Relaxed crystal structures

PHSF2 (P21/c), relaxed in r2SCAN+D4:
{"group": "P2_1/c", "cell": {"a": 9.248, "b": 4.259, "c": 8.365, "beta": 98.87}, "sites": [["P", "4e", 0.2246, 0.0292, 0.4174], ["H", "4e", 0.2627, 0.6931, 0.0387], ["S", "4e", 0.373, 0.2504, 0.8323], ["F", "4e", 0.1122, 0.236, 0.4907], ["F", "4e", 0.1147, 0.6575, 0.7928]]}

PSF3 (P21/c), relaxed in r2SCAN+D4:
{"group": "P2_1/c", "cell": {"a": 9.105, "b": 4.518, "c": 8.911, "beta": 98.55}, "sites": [["P", "4e", 0.2143, 0.044, 0.4093], ["S", "4e", 0.3712, 0.2295, 0.333], ["F", "4e", 0.1034, 0.2419, 0.4787], ["F", "4e", 0.103, 0.8618, 0.2983], ["F", "4e", 0.2497, 0.8164, 0.5378]]}

PClF2 (P21/c), relaxed in r2SCAN+D4:
{"group": "P2_1/c", "cell": {"a": 9.006, "b": 4.311, "c": 8.333, "beta": 98.72}, "sites": [["P", "4e", 0.2228, 0.9634, 0.4503], ["Cl", "4e", 0.3725, 0.2269, 0.3403], ["F", "4e", 0.1156, 0.2356, 0.4883], ["F", "4e", 0.1212, 0.8432, 0.2919]]}

PSF3 (P21/c), relaxed in r2SCAN+D3:
{"group": "P2_1/c", "cell": {"a": 9.091, "b": 4.509, "c": 8.888, "beta": 98.59}, "sites": [["P", "4e", 0.2146, 0.0441, 0.4095], ["S", "4e", 0.3718, 0.2302, 0.3333], ["F", "4e", 0.1035, 0.2422, 0.4791], ["F", "4e", 0.1032, 0.8618, 0.2981], ["F", "4e", 0.2501, 0.8159, 0.5383]]}
